Relaxed structures from a DFT study of these cases:
- the reaction Zn* + 2 F* + Hacac(g) → Zn vacancy + ZnF(acac)(g) + HF(g) at a top Zn atom (originally bonded to 4 F and 1 O) on fluorinated wurtzite ZnO(10-10), with 11.9 F per nm²
- the reaction Zn* + F* + Sn(acac)2(g) → Zn(acac)* + SnF(acac)(g) at a top Zn atom (originally bonded to 4 F and 1 O) on fluorinated wurtzite ZnO(10-10), with 11.9 F per nm²
- the reaction Zn* + 2 F* + Sn(acac)2(g) → Zn vacancy + ZnF(acac)(g) + SnF(acac)(g) at a top Zn atom (originally bonded to 4 F and 1 O) on fluorinated wurtzite ZnO(10-10), with 11.9 F per nm²
- the reaction Zn* + F* + Hacac(g) → Zn(acac)* + HF(g) at a top Zn atom (originally bonded to 4 F and 1 O) on fluorinated wurtzite ZnO(10-10), with 11.9 F per nm²
- the reaction Zn* + 2 F* → Zn vacancy + ZnF2(g) at a top Zn atom (originally bonded to 4 F and 1 O) on fluorinated wurtzite ZnO(10-10), with 11.9 F per nm²
- the reaction Zn(acac)* + F* → Zn vacancy + ZnF(acac)(g) at a top Zn atom (originally bonded to 4 F and 1 O) on fluorinated wurtzite ZnO(10-10), with 11.9 F per nm²
- a top Zn atom (originally bonded to 4 F and 1 O) carrying 1 acac (the surface has 1 F fewer) on fluorinated wurtzite ZnO(10-10), with 11.9 F per nm²

They can include metastable forms and reference structures, such as a clean host or a free molecule. Learned potentials proposed many of the starting structures, and made any amorphous part.

A slab (C5F31H7O50Zn64), relaxed in r2SCAN+rVV10 with the first 72 atoms held:
157
Lattice="12.232 0 0 -5.4269 10.9622 0 0 0 32.5" pbc="T T F"
F 7.604 2.604 6
F 3.189 5.344 6
F -1.225 8.085 6
F 6.592 10.825 6
F 5.708 0.108 6.566
F 1.293 2.848 6.566
F 9.11 5.589 6.566
F 4.696 8.329 6.566
Zn 0.763 1.065 7.164
Zn 8.58 3.806 7.164
Zn 4.166 6.546 7.164
Zn -0.249 9.287 7.164
Zn 6.806 1.475 7.353
Zn 2.391 4.216 7.353
Zn -2.023 6.957 7.353
Zn 5.794 9.697 7.353
O 2.419 0.333 7.753
O 10.237 3.073 7.753
O 5.822 5.814 7.753
O 1.407 8.554 7.753
F 8.484 0.379 7.923
F 4.069 3.119 7.923
F -0.345 5.86 7.923
F 7.472 8.6 7.923
O 11.643 0.29 8.563
Zn 10.093 1.431 8.645
O 7.228 3.031 8.563
Zn 5.678 4.171 8.645
O 2.813 5.771 8.563
Zn 1.264 6.912 8.645
O -1.601 8.512 8.563
Zn -3.151 9.652 8.645
Zn 3.641 1.34 8.679
Zn -0.774 4.081 8.679
Zn 7.043 6.822 8.679
Zn 2.629 9.562 8.679
F 5.519 0.695 8.988
F 1.105 3.436 8.988
F 8.922 6.176 8.988
F 4.507 8.917 8.988
Zn 12.2 0.006 10.413
Zn 7.785 2.747 10.413
Zn 3.371 5.487 10.413
Zn -1.044 8.228 10.413
O 9.46 1.704 10.505
O 5.045 4.444 10.505
O 0.63 7.185 10.505
O -3.784 9.925 10.505
O 3.331 1.725 10.573
O -1.083 4.466 10.573
O 6.734 7.206 10.573
O 2.319 9.947 10.573
Zn 6.114 0.017 10.766
Zn 1.699 2.757 10.766
Zn -2.716 5.498 10.766
Zn 5.102 8.238 10.766
Zn 9.171 0.023 11.44
Zn 10.832 2.724 11.447
Zn 4.756 2.763 11.44
Zn 0.342 5.504 11.44
Zn 6.417 5.465 11.447
Zn -4.073 8.244 11.44
Zn 2.002 8.205 11.447
Zn -2.412 10.946 11.447
O 0.27 1.677 11.48
O 6.446 1.766 11.519
O 8.087 4.417 11.48
O 2.031 4.507 11.519
O -2.384 7.247 11.519
O 3.673 7.158 11.48
O -0.742 9.898 11.48
O 5.433 9.988 11.519
O 2.48 0.284 13.341
O 8.627 0.407 13.294
Zn 0.799 1.312 13.336
O 10.299 3.031 13.326
O 4.246 3.138 13.307
Zn 8.619 4.066 13.349
O -0.165 5.843 13.346
Zn 4.243 6.821 13.336
O 1.46 8.529 13.319
O 7.668 8.584 13.328
Zn -0.224 9.556 13.348
Zn 6.952 1.422 13.382
Zn 2.566 4.164 13.375
O 5.932 5.805 13.35
Zn -1.85 6.89 13.387
Zn 5.995 9.602 13.368
Zn 3.899 1.383 14.038
Zn 2.864 9.63 14.029
Zn -0.52 4.099 14.087
Zn 7.409 6.831 14.137
O 5.535 0.345 14.229
O 1.142 3.07 14.196
O 4.496 8.6 14.18
O 11.626 0.347 14.282
O 7.252 3.081 14.333
O 9.027 5.744 14.261
O 2.869 5.839 14.316
O -1.53 8.553 14.337
Zn 9.958 1.384 14.381
Zn 5.588 4.132 14.39
Zn 1.184 6.876 14.392
Zn -3.225 9.564 14.453
F 3.341 2.042 15.842
F 6.554 7.534 15.8
F 2.272 10.236 15.853
F -1.096 4.351 16.012
Zn -0.012 0.141 16.125
Zn 1.451 2.696 16.079
Zn 4.736 8.238 16.065
Zn 0.355 10.882 16.113
O 9.422 1.682 16.241
Zn 7.879 2.857 16.18
O 5.043 4.405 16.247
Zn 3.501 5.56 16.16
O 0.666 7.208 16.238
F -3.152 7.571 16.156
O -3.86 10.052 16.236
Zn 9.333 5.565 16.253
Zn -1.075 8.162 16.271
F 1.895 4.485 16.804
F 6.275 1.713 16.883
F 5.227 9.991 16.891
O 0.239 1.733 17.076
O 8.054 4.489 17.081
O 3.654 7.181 17.108
O -0.843 9.869 17.076
Zn 8.993 0.15 17.447
Zn 4.624 2.85 17.446
Zn 0.164 5.591 17.371
Zn 7.828 8.459 17.401
Zn 10.801 2.508 17.548
F -1.592 6.447 17.534
Zn 1.974 7.979 17.533
Zn 6.378 5.227 17.605
Zn -2.491 10.692 17.592
F 6.843 7.022 18.249
F 3.522 1.489 18.276
F 2.532 9.704 18.285
O -0.362 4.049 18.597
F 9.801 1.33 18.782
F 5.358 4.045 18.807
O 1.224 6.522 18.816
F -3.515 9.501 18.778
H 0.493 1.64 19.52
C 0.398 3.74 19.6
H 3.766 6.647 19.576
C 1.831 5.829 19.722
C 1.43 4.546 20.105
C 0.163 2.41 20.227
H -0.905 2.251 20.388
C 3.014 6.473 20.355
H 2.73 7.455 20.742
H 2.005 4.102 20.905
H 3.451 5.87 21.146
H 0.706 2.291 21.161

A slab (C5F31H7O50Zn64), relaxed in r2SCAN+rVV10 with the first 72 atoms held:
157
Lattice="12.232 0 0 -5.4269 10.9622 0 0 0 32.5" pbc="T T F"
F 7.604 2.604 6
F 3.189 5.344 6
F -1.225 8.085 6
F 6.592 10.825 6
F 5.708 0.108 6.566
F 1.293 2.848 6.566
F 9.11 5.589 6.566
F 4.696 8.329 6.566
Zn 0.763 1.065 7.164
Zn 8.58 3.806 7.164
Zn 4.166 6.546 7.164
Zn -0.249 9.287 7.164
Zn 6.806 1.475 7.353
Zn 2.391 4.216 7.353
Zn -2.023 6.957 7.353
Zn 5.794 9.697 7.353
O 2.419 0.333 7.753
O 10.237 3.073 7.753
O 5.822 5.814 7.753
O 1.407 8.554 7.753
F 8.484 0.379 7.923
F 4.069 3.119 7.923
F -0.345 5.86 7.923
F 7.472 8.6 7.923
O 11.643 0.29 8.563
Zn 10.093 1.431 8.645
O 7.228 3.031 8.563
Zn 5.678 4.171 8.645
O 2.813 5.771 8.563
Zn 1.264 6.912 8.645
O -1.601 8.512 8.563
Zn -3.151 9.652 8.645
Zn 3.641 1.34 8.679
Zn -0.774 4.081 8.679
Zn 7.043 6.822 8.679
Zn 2.629 9.562 8.679
F 5.519 0.695 8.988
F 1.105 3.436 8.988
F 8.922 6.176 8.988
F 4.507 8.917 8.988
Zn 12.2 0.006 10.413
Zn 7.785 2.747 10.413
Zn 3.371 5.487 10.413
Zn -1.044 8.228 10.413
O 9.46 1.704 10.505
O 5.045 4.444 10.505
O 0.63 7.185 10.505
O -3.784 9.925 10.505
O 3.331 1.725 10.573
O -1.083 4.466 10.573
O 6.734 7.206 10.573
O 2.319 9.947 10.573
Zn 6.114 0.017 10.766
Zn 1.699 2.757 10.766
Zn -2.716 5.498 10.766
Zn 5.102 8.238 10.766
Zn 9.171 0.023 11.44
Zn 10.832 2.724 11.447
Zn 4.756 2.763 11.44
Zn 0.342 5.504 11.44
Zn 6.417 5.465 11.447
Zn -4.073 8.244 11.44
Zn 2.002 8.205 11.447
Zn -2.412 10.946 11.447
O 0.27 1.677 11.48
O 6.446 1.766 11.519
O 8.087 4.417 11.48
O 2.031 4.507 11.519
O -2.384 7.247 11.519
O 3.673 7.158 11.48
O -0.742 9.898 11.48
O 5.433 9.988 11.519
O 2.466 0.324 13.323
O 4.234 3.156 13.299
Zn 8.618 4.061 13.34
O -0.192 5.848 13.312
O 5.9 5.762 13.326
Zn 4.213 6.789 13.334
O 1.51 8.537 13.299
O 7.666 8.621 13.322
Zn -0.157 9.569 13.345
O 8.655 0.354 13.356
Zn 0.767 1.329 13.353
Zn 6.998 1.399 13.376
O 10.282 2.999 13.352
Zn 2.552 4.164 13.375
Zn -1.844 6.917 13.372
Zn 5.968 9.641 13.39
Zn 3.889 1.408 14.015
Zn -0.537 4.103 14.054
Zn 7.295 6.877 14.056
O 5.518 0.381 14.218
O 1.123 3.091 14.21
O 8.959 5.826 14.202
O 4.617 8.475 14.196
Zn 2.979 9.559 14.178
O 7.227 3.096 14.315
O 2.842 5.82 14.333
Zn 1.18 6.882 14.324
O -1.55 8.592 14.312
O 11.699 0.331 14.392
Zn 5.551 4.136 14.407
Zn -3.237 9.626 14.406
Zn 9.987 1.326 14.499
F 3.352 2.084 15.834
F 1.742 9.646 15.763
F -1.137 4.639 15.917
F 6.722 7.305 15.897
F 4.195 10.277 15.975
Zn 1.467 2.699 16.081
Zn 9.19 5.523 16.089
Zn 0.279 10.96 16.106
Zn 7.819 2.926 16.16
Zn 3.507 5.672 16.182
O 0.556 7.13 16.15
Zn -0.993 8.314 16.168
Zn 4.91 8.352 16.188
Zn 0.094 0.064 16.267
O 9.42 1.887 16.311
O 5.021 4.467 16.271
O -3.689 9.966 16.259
F 6.282 1.742 16.87
F 1.9 4.493 16.893
F -2.578 7.258 16.889
O 3.558 7.34 17.023
O 0.198 1.79 17.058
O 8.06 4.511 17.135
O -0.731 9.871 17.205
Zn 0.249 5.591 17.265
Zn 1.889 8.211 17.335
F 6.122 9.484 17.352
Zn 9.001 0.328 17.525
Zn 4.625 2.892 17.453
Zn 7.898 8.426 17.521
Zn 10.802 2.624 17.576
Zn 6.37 5.282 17.617
Zn -2.414 10.657 17.659
F 2.406 9.956 18.222
F 3.575 1.487 18.26
F 7 6.931 18.402
O -0.891 4.458 18.456
O 0.754 6.899 18.734
F 9.967 1.335 18.844
F 5.47 3.991 18.808
F -3.334 9.439 18.866
H 8.838 4.173 19.279
C -1.483 5.02 19.484
H -0.232 9.243 19.51
C -0.12 7.155 19.641
C -1.142 6.261 20.015
C 9.612 4.255 20.054
H 9.929 3.237 20.297
C -0.025 8.493 20.283
H 1 8.666 20.621
H -1.781 6.602 20.816
H 9.19 4.732 20.934
H -0.725 8.621 21.103

A slab (C5F31H7O50Zn64), relaxed in r2SCAN+rVV10 with the first 72 atoms held:
157
Lattice="12.232 0 0 -5.4269 10.9622 0 0 0 32.5" pbc="T T F"
F 7.604 2.604 6
F 3.189 5.344 6
F -1.225 8.085 6
F 6.592 10.825 6
F 5.708 0.108 6.566
F 1.293 2.848 6.566
F 9.11 5.589 6.566
F 4.696 8.329 6.566
Zn 0.763 1.065 7.164
Zn 8.58 3.806 7.164
Zn 4.166 6.546 7.164
Zn -0.249 9.287 7.164
Zn 6.806 1.475 7.353
Zn 2.391 4.216 7.353
Zn -2.023 6.957 7.353
Zn 5.794 9.697 7.353
O 2.419 0.333 7.753
O 10.237 3.073 7.753
O 5.822 5.814 7.753
O 1.407 8.554 7.753
F 8.484 0.379 7.923
F 4.069 3.119 7.923
F -0.345 5.86 7.923
F 7.472 8.6 7.923
O 11.643 0.29 8.563
Zn 10.093 1.431 8.645
O 7.228 3.031 8.563
Zn 5.678 4.171 8.645
O 2.813 5.771 8.563
Zn 1.264 6.912 8.645
O -1.601 8.512 8.563
Zn -3.151 9.652 8.645
Zn 3.641 1.34 8.679
Zn -0.774 4.081 8.679
Zn 7.043 6.822 8.679
Zn 2.629 9.562 8.679
F 5.519 0.695 8.988
F 1.105 3.436 8.988
F 8.922 6.176 8.988
F 4.507 8.917 8.988
Zn 12.2 0.006 10.413
Zn 7.785 2.747 10.413
Zn 3.371 5.487 10.413
Zn -1.044 8.228 10.413
O 9.46 1.704 10.505
O 5.045 4.444 10.505
O 0.63 7.185 10.505
O -3.784 9.925 10.505
O 3.331 1.725 10.573
O -1.083 4.466 10.573
O 6.734 7.206 10.573
O 2.319 9.947 10.573
Zn 6.114 0.017 10.766
Zn 1.699 2.757 10.766
Zn -2.716 5.498 10.766
Zn 5.102 8.238 10.766
Zn 9.171 0.023 11.44
Zn 10.832 2.724 11.447
Zn 4.756 2.763 11.44
Zn 0.342 5.504 11.44
Zn 6.417 5.465 11.447
Zn -4.073 8.244 11.44
Zn 2.002 8.205 11.447
Zn -2.412 10.946 11.447
O 0.27 1.677 11.48
O 6.446 1.766 11.519
O 8.087 4.417 11.48
O 2.031 4.507 11.519
O -2.384 7.247 11.519
O 3.673 7.158 11.48
O -0.742 9.898 11.48
O 5.433 9.988 11.519
O 2.467 0.324 13.323
O 4.233 3.156 13.299
Zn 8.618 4.061 13.34
O -0.192 5.848 13.312
O 5.9 5.762 13.326
Zn 4.213 6.79 13.334
O 1.51 8.537 13.299
O 7.666 8.621 13.322
Zn -0.157 9.569 13.345
O 8.655 0.354 13.356
Zn 0.767 1.329 13.353
Zn 6.998 1.399 13.377
O 10.282 2.999 13.351
Zn 2.552 4.164 13.375
Zn -1.844 6.917 13.372
Zn 5.968 9.642 13.39
Zn 3.889 1.408 14.015
Zn -0.537 4.103 14.054
Zn 7.295 6.878 14.056
O 5.518 0.382 14.218
O 1.123 3.091 14.21
O 8.959 5.827 14.202
O 4.617 8.475 14.196
Zn 2.979 9.559 14.178
O 7.226 3.096 14.315
O 2.842 5.82 14.333
Zn 1.179 6.882 14.324
O -1.551 8.592 14.312
O 11.699 0.332 14.393
Zn 5.551 4.136 14.407
Zn -3.237 9.626 14.406
Zn 9.987 1.326 14.499
F 3.351 2.086 15.834
F 1.741 9.645 15.763
F -1.138 4.638 15.917
F 6.721 7.305 15.897
F 4.193 10.278 15.975
Zn 1.466 2.7 16.081
Zn 9.19 5.523 16.089
O 0.555 7.129 16.15
Zn 0.28 10.96 16.105
Zn 7.819 2.926 16.16
Zn 3.507 5.673 16.183
Zn -0.993 8.313 16.167
Zn 4.909 8.353 16.189
Zn 0.095 0.066 16.267
O 9.42 1.888 16.311
O 5.02 4.468 16.271
O -3.689 9.967 16.259
F 6.282 1.742 16.869
F 1.9 4.494 16.894
F -2.579 7.258 16.889
O 3.557 7.341 17.024
O 0.197 1.792 17.058
O 8.059 4.511 17.135
O -0.73 9.87 17.204
Zn 0.249 5.593 17.267
Zn 1.887 8.212 17.336
F 6.121 9.485 17.352
Zn 9.002 0.33 17.526
Zn 4.625 2.892 17.452
Zn 7.898 8.427 17.521
Zn 10.802 2.628 17.575
Zn 6.37 5.283 17.617
Zn -2.412 10.656 17.659
F 2.406 9.959 18.223
F 3.576 1.486 18.26
F 7 6.932 18.402
O -0.892 4.462 18.456
O 0.753 6.903 18.733
F 9.967 1.338 18.844
F 5.469 3.992 18.808
F -3.332 9.437 18.865
H 8.837 4.178 19.281
C -1.484 5.024 19.484
H -0.213 9.251 19.504
C -0.122 7.161 19.639
C -1.144 6.267 20.013
C 9.612 4.259 20.055
H 9.93 3.241 20.297
C -0.026 8.499 20.281
H 0.995 8.662 20.635
H -1.784 6.609 20.813
H 9.191 4.736 20.935
H -0.738 8.634 21.089

A slab (C5F31H7O50Zn64), relaxed in r2SCAN+rVV10 with the first 72 atoms held:
157
Lattice="12.232 0 0 -5.4269 10.9622 0 0 0 32.5" pbc="T T F"
F 7.604 2.604 6
F 3.189 5.344 6
F -1.225 8.085 6
F 6.592 10.825 6
F 5.708 0.108 6.566
F 1.293 2.848 6.566
F 9.11 5.589 6.566
F 4.696 8.329 6.566
Zn 0.763 1.065 7.164
Zn 8.58 3.806 7.164
Zn 4.166 6.546 7.164
Zn -0.249 9.287 7.164
Zn 6.806 1.475 7.353
Zn 2.391 4.216 7.353
Zn -2.023 6.957 7.353
Zn 5.794 9.697 7.353
O 2.419 0.333 7.753
O 10.237 3.073 7.753
O 5.822 5.814 7.753
O 1.407 8.554 7.753
F 8.484 0.379 7.923
F 4.069 3.119 7.923
F -0.345 5.86 7.923
F 7.472 8.6 7.923
O 11.643 0.29 8.563
Zn 10.093 1.431 8.645
O 7.228 3.031 8.563
Zn 5.678 4.171 8.645
O 2.813 5.771 8.563
Zn 1.264 6.912 8.645
O -1.601 8.512 8.563
Zn -3.151 9.652 8.645
Zn 3.641 1.34 8.679
Zn -0.774 4.081 8.679
Zn 7.043 6.822 8.679
Zn 2.629 9.562 8.679
F 5.519 0.695 8.988
F 1.105 3.436 8.988
F 8.922 6.176 8.988
F 4.507 8.917 8.988
Zn 12.2 0.006 10.413
Zn 7.785 2.747 10.413
Zn 3.371 5.487 10.413
Zn -1.044 8.228 10.413
O 9.46 1.704 10.505
O 5.045 4.444 10.505
O 0.63 7.185 10.505
O -3.784 9.925 10.505
O 3.331 1.725 10.573
O -1.083 4.466 10.573
O 6.734 7.206 10.573
O 2.319 9.947 10.573
Zn 6.114 0.017 10.766
Zn 1.699 2.757 10.766
Zn -2.716 5.498 10.766
Zn 5.102 8.238 10.766
Zn 9.171 0.023 11.44
Zn 10.832 2.724 11.447
Zn 4.756 2.763 11.44
Zn 0.342 5.504 11.44
Zn 6.417 5.465 11.447
Zn -4.073 8.244 11.44
Zn 2.002 8.205 11.447
Zn -2.412 10.946 11.447
O 0.27 1.677 11.48
O 6.446 1.766 11.519
O 8.087 4.417 11.48
O 2.031 4.507 11.519
O -2.384 7.247 11.519
O 3.673 7.158 11.48
O -0.742 9.898 11.48
O 5.433 9.988 11.519
O 2.465 0.325 13.32
O 4.229 3.161 13.296
Zn 8.622 4.064 13.343
O -0.194 5.837 13.33
O 5.902 5.757 13.326
Zn 4.211 6.783 13.33
O 1.51 8.531 13.304
O 7.668 8.617 13.314
Zn -0.153 9.569 13.346
O 8.654 0.35 13.351
Zn 0.77 1.337 13.352
Zn 7.005 1.402 13.374
O 10.289 3.007 13.358
Zn 2.542 4.168 13.379
Zn -1.842 6.915 13.374
Zn 5.971 9.635 13.38
Zn 3.897 1.404 13.997
Zn 7.3 6.872 14.045
Zn -0.549 4.108 14.102
O 5.528 0.384 14.209
O 1.115 3.094 14.221
O 8.966 5.824 14.217
O 4.617 8.473 14.18
Zn 2.973 9.559 14.184
O 7.244 3.089 14.326
O 2.828 5.833 14.325
Zn 1.162 6.892 14.348
O -1.541 8.587 14.313
O 11.693 0.33 14.369
Zn 5.565 4.122 14.402
Zn -3.226 9.616 14.391
Zn 9.983 1.325 14.486
F 3.38 2.054 15.824
F 1.719 9.639 15.774
F 6.75 7.327 15.882
F 4.168 10.277 15.937
F -1.17 4.611 16.023
Zn 5.699 0.024 16.103
Zn 1.502 2.688 16.083
Zn 9.144 5.551 16.116
Zn 0.114 0.026 16.213
Zn 7.832 2.929 16.182
Zn 3.532 5.659 16.155
O 0.519 7.156 16.181
Zn -1.023 8.357 16.196
Zn 4.934 8.352 16.159
O -3.684 9.928 16.239
O 9.444 1.891 16.305
O 5.037 4.452 16.259
F 1.942 4.492 16.824
F 6.271 1.763 16.891
F -2.589 7.27 16.921
O 0.267 1.719 17.047
O 3.61 7.322 17.008
O 8.039 4.514 17.158
O -0.777 9.934 17.192
Zn 0.234 5.612 17.264
Zn 1.937 8.193 17.318
F 6.091 9.508 17.337
Zn 9.03 0.319 17.516
Zn 10.869 2.575 17.537
Zn 4.594 2.908 17.455
Zn 7.876 8.439 17.528
Zn 6.357 5.273 17.649
Zn -2.452 10.696 17.67
F 2.48 9.916 18.221
F 3.474 1.558 18.272
F 6.923 6.966 18.391
O -0.378 4.205 18.525
O 1.117 6.731 18.709
F 9.978 1.347 18.828
F 5.32 4.08 18.828
F -3.468 9.558 18.866
H 0.507 1.859 19.511
H 3.633 6.94 19.543
C 0.37 3.961 19.574
C 1.709 6.11 19.666
C 1.334 4.825 20.092
C 0.174 2.633 20.212
C 2.853 6.815 20.304
H -0.888 2.452 20.393
H 2.544 7.821 20.599
H 1.892 4.433 20.931
H 0.732 2.537 21.139
H 3.262 6.279 21.155
